Relaxed structures: P63/mmc InSe(0001) on Pnma GeS(001)

5 cells of InSe(0001) on 2 of GeS(001), with [1-100] along [010]; the film is strained by +4.5% and +3.3% in the plane and −2.6% along its normal. The learned potential PET-MAD placed the film on the substrate, for up to three pairs of terminations. DFT then relaxed up to 6 Å on each side of the interface, with the rest of the substrate held and the rest of the film rigid, and the same atoms of each slab alone.

The interface (40 Ge, 30 In, 40 S and 30 Se atoms), relaxed in r2SCAN+rVV10:
140
Lattice="-7.2042 0 0 -3.6021 -10.5188 0 0 0 60.48" pbc="T T F"
Ge -8.098 -10.05 6.934
Ge -4.496 -10.05 6.934
S -9.899 -9.042 8.204
S -6.296 -9.042 8.204
S -4.5 -1.595 8.217
S -0.897 -1.595 8.217
Ge -6.305 -6.6 8.692
Ge -2.703 -6.6 8.692
Ge -6.301 -1.268 9.813
Ge -2.699 -1.268 9.813
S -8.106 -6.887 10.27
S -4.504 -6.887 10.27
S -6.302 -3.631 10.395
S -2.7 -3.631 10.395
Ge -8.098 -9.257 11
Ge -4.496 -9.257 11
Ge -8.101 -3.939 11.988
Ge -4.499 -3.939 11.988
S -9.898 -8.911 12.586
S -6.296 -8.911 12.586
S -4.503 -1.595 12.695
S -0.9 -1.595 12.695
Ge -6.304 -6.559 13.244
Ge -2.702 -6.559 13.244
Ge -6.304 -1.299 14.29
Ge -2.702 -1.299 14.29
S -8.105 -6.854 14.839
S -4.503 -6.854 14.839
S -6.304 -3.664 14.9
S -2.702 -3.664 14.9
Ge -8.105 -9.219 15.448
Ge -4.503 -9.219 15.448
Ge -8.105 -3.96 16.495
Ge -4.503 -3.96 16.495
S -9.906 -8.924 17.044
S -6.304 -8.924 17.044
S -4.503 -1.595 17.105
S -0.9 -1.595 17.105
Ge -6.304 -6.559 17.653
Ge -2.702 -6.559 17.653
Ge -6.304 -1.299 18.7
Ge -2.702 -1.299 18.7
S -8.105 -6.854 19.248
S -4.503 -6.854 19.248
S -6.304 -3.664 19.309
S -2.702 -3.664 19.309
Ge -8.105 -9.219 19.858
Ge -4.503 -9.219 19.858
Ge -8.105 -3.96 20.904
Ge -4.503 -3.96 20.904
S -9.906 -8.924 21.453
S -6.304 -8.924 21.453
S -4.503 -1.595 21.514
S -0.9 -1.595 21.514
Ge -6.304 -6.559 22.063
Ge -2.702 -6.559 22.063
Ge -6.304 -1.299 23.109
Ge -2.702 -1.299 23.109
S -8.105 -6.852 23.658
S -4.502 -6.854 23.657
S -6.304 -3.648 23.735
S -2.703 -3.654 23.762
Ge -8.101 -9.196 24.364
Ge -4.508 -9.196 24.366
Ge -8.098 -3.994 25.327
Ge -4.511 -3.991 25.331
S -9.906 -8.906 25.967
S -6.305 -8.88 25.963
S -4.516 -1.584 26
S -0.888 -1.589 26.003
Ge -2.704 -6.552 26.524
Ge -6.303 -6.511 26.523
Ge -2.703 -1.374 27.586
Ge -6.303 -1.322 27.597
S -2.707 -3.807 27.823
S -8.095 -6.852 28.135
S -4.514 -6.851 28.142
S -6.302 -3.784 28.078
Ge -8.186 -4.72 29.259
Ge -4.424 -4.723 29.275
Se -6.306 -9.149 31.837
Se -2.712 -7.053 31.841
Se -6.314 -0.739 31.847
Se -2.716 -2.809 31.881
Se -6.314 -4.962 31.985
In -8.71 -9.152 33.027
In -5.092 -7.097 33.068
In -8.771 -4.949 33.058
In -5.114 -2.804 33.073
In -1.512 -0.71 33.05
In -8.729 -9.151 35.838
In -1.524 -0.733 35.85
In -5.124 -7.053 35.859
In -8.74 -4.943 35.853
In -5.128 -2.837 35.864
Se -6.32 -9.151 37.023
Se -2.718 -7.047 37.023
Se -6.32 -4.943 37.023
Se -2.718 -2.84 37.023
Se -6.32 -0.736 37.023
Se -8.738 -9.153 40.104
Se -5.136 -7.05 40.104
Se -8.738 -4.946 40.104
Se -5.136 -2.842 40.104
Se -1.534 -0.738 40.104
In -6.328 -9.154 41.283
In -2.726 -7.05 41.283
In -6.328 -4.946 41.283
In -2.726 -2.842 41.283
In -6.328 -0.739 41.283
In -6.329 -9.151 44.08
In -2.727 -7.047 44.08
In -6.329 -4.943 44.08
In -2.727 -2.84 44.08
In -6.329 -0.736 44.08
Se -8.738 -9.151 45.26
Se -5.136 -7.048 45.26
Se -8.738 -4.944 45.26
Se -5.136 -2.84 45.26
Se -1.534 -0.736 45.26
Se -6.321 -9.151 48.339
Se -2.719 -7.047 48.339
Se -6.321 -4.943 48.339
Se -2.719 -2.839 48.339
Se -6.321 -0.736 48.339
In -8.731 -9.15 49.517
In -5.129 -7.046 49.517
In -8.731 -4.942 49.517
In -5.129 -2.838 49.517
In -1.527 -0.735 49.517
In -8.728 -9.152 52.318
In -5.126 -7.048 52.318
In -8.728 -4.944 52.318
In -5.126 -2.841 52.318
In -1.524 -0.737 52.318
Se -6.317 -9.152 53.499
Se -2.715 -7.048 53.499
Se -6.317 -4.944 53.499
Se -2.715 -2.841 53.499
Se -6.317 -0.737 53.499

The strained slab of P63/mmc InSe(0001) alone (30 In and 30 Se atoms), relaxed in r2SCAN+rVV10:
60
Lattice="-7.2042 0 0 -3.6021 -10.5188 0 0 0 35.84" pbc="T T F"
Se -6.32 -9.149 7.104
Se -2.718 -7.046 7.104
Se -6.32 -4.942 7.104
Se -2.718 -2.838 7.103
Se -6.32 -0.736 7.105
In -8.731 -9.15 8.285
In -5.128 -7.045 8.285
In -8.731 -4.942 8.285
In -5.129 -2.839 8.285
In -1.526 -0.734 8.285
In -8.735 -9.148 11.086
In -5.132 -7.044 11.086
In -8.735 -4.941 11.085
In -5.133 -2.837 11.086
In -1.53 -0.733 11.085
Se -6.324 -9.148 12.26
Se -2.722 -7.044 12.26
Se -6.324 -4.94 12.26
Se -2.722 -2.837 12.26
Se -6.324 -0.733 12.26
Se -8.743 -9.15 15.341
Se -5.141 -7.046 15.341
Se -8.743 -4.943 15.341
Se -5.141 -2.839 15.341
Se -1.538 -0.735 15.341
In -6.332 -9.15 16.521
In -2.73 -7.047 16.521
In -6.332 -4.943 16.521
In -2.73 -2.839 16.521
In -6.332 -0.736 16.521
In -6.333 -9.148 19.317
In -2.731 -7.044 19.317
In -6.333 -4.94 19.317
In -2.731 -2.837 19.317
In -6.333 -0.733 19.317
Se -8.742 -9.148 20.498
Se -5.14 -7.045 20.498
Se -8.742 -4.941 20.498
Se -5.14 -2.837 20.498
Se -1.538 -0.733 20.498
Se -6.325 -9.147 23.577
Se -2.724 -7.044 23.577
Se -6.326 -4.94 23.577
Se -2.724 -2.836 23.577
Se -6.325 -0.732 23.577
In -8.735 -9.146 24.755
In -5.133 -7.043 24.755
In -8.735 -4.939 24.755
In -5.133 -2.835 24.755
In -1.531 -0.731 24.755
In -8.732 -9.149 27.556
In -5.13 -7.045 27.556
In -8.732 -4.941 27.556
In -5.13 -2.837 27.556
In -1.528 -0.734 27.556
Se -6.322 -9.149 28.737
Se -2.72 -7.045 28.737
Se -6.322 -4.941 28.737
Se -2.72 -2.837 28.737
Se -6.322 -0.734 28.737
